Relaxed structures: P6/mmm ZrB2(10-11) on P63/mcm Nb5N6(0001)

5 cells of ZrB2(10-11) on 3 of Nb5N6(0001), with [4-51-3] along [1-100]; the film is strained by +0.5% and −1.4% in the plane and +0.3% along its normal. The learned potential PET-MAD placed the film on the substrate, for up to three pairs of terminations. DFT then relaxed up to 6 Å on each side of the interface, with the rest of the substrate held and the rest of the film rigid, and the same atoms of each slab alone.

The interface (60 B, 54 N, 45 Nb and 30 Zr atoms), relaxed in r2SCAN+rVV10:
189
Lattice="0 9.0062 0 -7.7996 -4.5031 0 0 0 43.2" pbc="T T F"
Nb -7.798 1.495 7.474
Nb -2.598 1.495 7.474
Nb -5.198 5.999 7.474
N -6.043 -1.56 8.364
N -3.425 0.042 8.371
N -6.124 1.511 8.368
N -0.924 1.511 8.368
N -3.443 2.943 8.364
N -6.025 4.545 8.371
N -0.826 4.545 8.371
N -3.524 6.014 8.368
N -0.843 7.446 8.364
Nb -6.983 -3.019 9.719
Nb -4.318 -1.452 9.72
Nb -6.891 -0.041 9.719
Nb -1.691 -0.041 9.719
Nb -4.383 1.484 9.719
Nb -6.918 3.052 9.72
Nb -1.718 3.052 9.72
Nb -4.291 4.462 9.719
Nb -1.783 5.987 9.719
N -6.072 -1.538 11.033
N -3.432 0.008 11.035
N -6.091 1.524 11.032
N -0.891 1.524 11.032
N -3.472 2.965 11.033
N -6.032 4.511 11.035
N -0.832 4.511 11.035
N -3.491 6.027 11.032
N -0.872 7.468 11.033
Nb -7.796 1.497 12.311
Nb -2.596 1.497 12.311
Nb -5.199 2.998 12.306
Nb 0 2.998 12.306
Nb -5.196 6 12.311
Nb -2.6 7.502 12.306
N -6.915 -2.971 13.582
N -4.315 -1.532 13.582
N -6.969 0 13.582
N -1.77 0 13.582
N -4.315 1.532 13.582
N -6.915 2.971 13.582
N -1.715 2.971 13.582
N -4.369 4.503 13.582
N -1.715 6.035 13.582
Nb -6.043 -1.461 14.912
Nb -3.513 0 14.912
Nb -6.043 1.461 14.912
Nb -0.843 1.461 14.912
Nb -3.443 3.042 14.912
Nb -6.113 4.503 14.912
Nb -0.913 4.503 14.912
Nb -3.443 5.964 14.912
Nb -0.843 7.545 14.912
N -6.915 -2.971 16.242
N -4.315 -1.532 16.242
N -6.969 0 16.242
N -1.77 0 16.242
N -4.315 1.532 16.242
N -6.915 2.971 16.242
N -1.715 2.971 16.242
N -4.369 4.503 16.242
N -1.715 6.035 16.242
Nb -7.797 -1.508 17.492
Nb -5.195 3.001 17.496
Nb -2.592 7.492 17.497
Nb -5.198 -2.997 17.567
Nb -7.799 1.516 17.565
Nb -2.598 1.503 17.562
N -6.068 -1.521 18.737
N -3.44 0.005 18.724
N -6.095 1.527 18.747
N -0.877 1.513 18.739
N -3.479 2.978 18.741
N -6.047 4.505 18.743
N -0.854 4.509 18.713
N -3.485 6.021 18.743
N -0.862 7.48 18.765
Nb -6.975 -3.015 20.085
Nb -4.322 -1.441 20.075
Nb -6.905 -0.042 20.059
Nb -1.683 -0.046 20.066
Nb -4.404 1.481 20.064
Nb -6.93 3.059 20.118
Nb -1.734 3.056 20.062
Nb -4.303 4.47 20.088
Nb -1.793 5.979 20.079
N -3.415 0.043 21.338
N -0.854 4.513 21.312
N -6.046 -1.522 21.382
N -6.152 1.489 21.371
N -0.903 1.52 21.378
N -3.483 2.942 21.383
N -6.015 4.586 21.37
N -3.521 6.002 21.378
N -0.859 7.415 21.459
Nb -2.584 1.477 22.354
Nb -0.012 5.914 22.446
Nb -5.173 -2.947 22.457
B -3.942 -1.499 24.383
B -0.778 3.966 24.356
B -5.521 4.85 24.419
B -2.377 1.236 24.506
B -7.057 2.159 24.466
Zr -7.707 -2.875 24.637
Zr -4.612 2.541 24.64
Zr -1.467 7.913 24.607
Zr -6.13 -0.207 24.663
Zr -3.013 5.224 24.656
B -3.678 0.162 24.932
B -2.087 2.908 24.918
B -5.229 -2.517 24.977
B -6.781 3.792 24.995
B -0.549 5.59 24.959
B -4.662 0.76 26.44
B -3.1 3.467 26.435
B -7.784 4.364 26.442
B -1.552 6.175 26.443
B -6.234 -1.938 26.451
Zr -3.74 -1.577 26.829
Zr -2.174 1.125 26.826
Zr -6.854 2.024 26.835
Zr -0.617 3.834 26.828
Zr -5.293 4.73 26.83
B -4.37 2.394 27.142
B -1.258 7.803 27.149
B -7.499 -3.007 27.154
B -5.933 -0.306 27.159
B -2.814 5.099 27.154
B -2.224 -0.647 28.637
B -6.905 0.254 28.64
B -0.663 2.056 28.637
B -5.341 2.956 28.635
B -3.785 5.66 28.638
Zr -5.983 -2.079 28.986
Zr -4.421 0.622 28.984
Zr -2.861 3.325 28.982
Zr -7.542 4.225 28.985
Zr -1.303 6.026 28.983
B -3.491 -1.716 29.351
B -1.931 0.986 29.351
B -6.61 1.886 29.351
B -0.371 3.688 29.351
B -5.051 4.588 29.351
B -4.465 -1.154 30.803
B -2.905 1.548 30.803
B -7.585 2.448 30.803
B -1.345 4.249 30.803
B -6.025 5.15 30.803
Zr -1.961 -0.797 31.158
Zr -6.641 0.104 31.158
Zr -0.401 1.905 31.158
Zr -5.081 2.806 31.158
Zr -3.521 5.508 31.158
B -5.718 -2.23 31.514
B -4.159 0.472 31.514
B -2.599 3.173 31.514
B -7.278 4.074 31.514
B -1.039 5.875 31.514
B -6.684 -1.674 32.987
B -0.444 0.127 32.987
B -5.124 1.027 32.987
B -3.564 3.729 32.987
B -2.004 6.431 32.987
Zr -4.197 -1.308 33.296
Zr -2.637 1.393 33.296
Zr -7.317 2.294 33.296
Zr -1.077 4.095 33.296
Zr -5.757 4.996 33.296
B -1.708 -0.943 33.69
B -6.388 -0.043 33.69
B -0.148 1.759 33.69
B -4.828 2.659 33.69
B -3.268 5.361 33.69
B -2.707 -0.367 35.242
B -7.386 0.534 35.242
B -1.147 2.335 35.242
B -5.826 3.236 35.242
B -4.266 5.938 35.242
Zr -6.448 -1.809 35.476
Zr -0.208 -0.008 35.476
Zr -4.888 0.892 35.476
Zr -3.328 3.594 35.476
Zr -1.768 6.296 35.476
B -4.016 -1.414 35.718
B -2.456 1.288 35.718
B -7.135 2.189 35.718
B -0.896 3.99 35.718
B -5.576 4.891 35.718

The strained slab of P6/mmm ZrB2(10-11) alone (60 B and 30 Zr atoms), relaxed in r2SCAN+rVV10:
90
Lattice="0 9.0062 0 -7.7996 -4.5031 0 0 0 25.6" pbc="T T F"
B -3.856 -1.506 7.158
B -2.296 1.195 7.158
B -6.976 2.096 7.158
B -0.736 3.897 7.158
B -5.416 4.798 7.158
Zr -7.691 -2.895 7.351
Zr -6.131 -0.193 7.351
Zr -4.571 2.509 7.351
Zr -3.011 5.211 7.351
Zr -1.451 7.913 7.351
B -5.165 -2.552 7.678
B -3.605 0.15 7.678
B -2.045 2.852 7.678
B -6.725 3.752 7.678
B -0.485 5.554 7.678
B -6.19 -1.96 9.159
B -4.63 0.742 9.159
B -3.07 3.444 9.159
B -7.75 4.345 9.159
B -1.511 6.146 9.159
Zr -3.702 -1.595 9.574
Zr -2.143 1.107 9.574
Zr -6.822 2.007 9.574
Zr -0.583 3.809 9.574
Zr -5.262 4.709 9.574
B -7.457 -3.03 9.875
B -5.897 -0.328 9.875
B -4.337 2.374 9.875
B -2.777 5.076 9.875
B -1.217 7.778 9.875
B -2.19 -0.667 11.364
B -6.87 0.234 11.364
B -0.63 2.035 11.364
B -5.31 2.936 11.364
B -3.75 5.637 11.364
Zr -5.952 -2.098 11.713
Zr -4.392 0.604 11.713
Zr -2.832 3.306 11.713
Zr -7.512 4.207 11.713
Zr -1.272 6.008 11.713
B -3.456 -1.737 12.076
B -1.896 0.965 12.076
B -6.576 1.865 12.076
B -0.336 3.666 12.076
B -5.016 4.567 12.076
B -4.43 -1.176 13.529
B -2.87 1.526 13.529
B -7.55 2.427 13.529
B -1.31 4.228 13.529
B -5.99 5.129 13.529
Zr -1.927 -0.818 13.883
Zr -6.606 0.083 13.883
Zr -0.367 1.884 13.883
Zr -5.046 2.784 13.883
Zr -3.486 5.486 13.883
B -5.684 -2.252 14.239
B -4.124 0.45 14.239
B -2.564 3.152 14.239
B -7.244 4.053 14.239
B -1.004 5.854 14.239
B -6.649 -1.696 15.713
B -0.409 0.106 15.713
B -5.089 1.006 15.713
B -3.529 3.708 15.713
B -1.969 6.41 15.713
Zr -4.162 -1.33 16.022
Zr -2.602 1.372 16.022
Zr -7.282 2.273 16.022
Zr -1.042 4.074 16.022
Zr -5.722 4.975 16.022
B -1.674 -0.965 16.416
B -6.353 -0.064 16.416
B -0.114 1.737 16.416
B -4.793 2.638 16.416
B -3.234 5.34 16.416
B -2.672 -0.388 17.967
B -7.352 0.513 17.967
B -1.112 2.314 17.967
B -5.792 3.215 17.967
B -4.232 5.917 17.967
Zr -6.413 -1.831 18.201
Zr -0.173 -0.029 18.201
Zr -4.853 0.871 18.201
Zr -3.293 3.573 18.201
Zr -1.733 6.275 18.201
B -3.981 -1.435 18.444
B -2.421 1.267 18.444
B -7.101 2.168 18.444
B -0.861 3.969 18.444
B -5.541 4.87 18.444
